Relaxed structures: Pbca ZnAs(010) on Pm-3m SrTiO3(110)

1 cell of ZnAs(010) on 2 of SrTiO3(110), with [100] along [1-10]; the film is strained by +3.6% and −2.5% in the plane and +0.1% along its normal. The learned potential PET-MAD placed the film on the substrate, for up to three pairs of terminations. DFT then relaxed up to 6 Å on each side of the interface, with the rest of the substrate held and the rest of the film rigid, and the same atoms of each slab alone.

The strained slab of Pbca ZnAs(010) alone (28 As and 28 Zn atoms), relaxed in r2SCAN+rVV10:
56
Lattice="0 5.5182 0 -7.804 0 0 0 0 38.4" pbc="T T F"
As -3.623 1.295 7.585
As -6.04 4.056 7.583
Zn -7.773 2.454 8.238
Zn -1.895 5.208 8.242
As -7.41 0.068 8.922
As -2.256 2.824 8.928
Zn -5.424 2.042 9.158
Zn -4.244 4.803 9.166
Zn -1.857 1.871 11.185
Zn -0.007 4.644 11.182
As -3.684 0.058 11.464
As -5.985 2.818 11.456
As -7.571 1.319 12.516
As -2.091 4.067 12.51
Zn -3.933 2.272 12.79
Zn -5.743 5.014 12.789
Zn -0.033 2.274 14.778
Zn -1.845 5.013 14.777
As -3.672 1.317 15.054
As -5.996 4.067 15.054
As -7.573 0.065 16.12
As -2.091 2.812 16.132
Zn -5.736 1.861 16.393
Zn -3.915 4.634 16.401
Zn -1.83 1.858 18.396
Zn -0.011 4.634 18.387
As -3.666 0.067 18.669
As -5.991 2.812 18.659
As -7.571 1.319 19.737
As -2.091 4.067 19.731
Zn -3.933 2.272 20.011
Zn -5.743 5.014 20.01
Zn -0.033 2.274 21.999
Zn -1.845 5.013 21.997
As -3.672 1.317 22.275
As -5.996 4.067 22.275
As -7.573 0.065 23.341
As -2.091 2.812 23.353
Zn -5.736 1.861 23.614
Zn -3.915 4.634 23.622
Zn -1.83 1.858 25.617
Zn -0.011 4.634 25.608
As -3.666 0.067 25.889
As -5.991 2.812 25.88
As -7.581 1.311 26.936
As -2.07 4.073 26.932
Zn -3.903 2.259 27.211
Zn -5.75 5.004 27.21
Zn -0.32 2.103 29.215
Zn -1.526 4.856 29.213
As -3.493 1.308 29.46
As -6.16 4.066 29.458
Zn -5.79 1.65 30.121
Zn -3.862 4.41 30.125
As -7.538 0.07 30.804
As -2.116 2.829 30.803
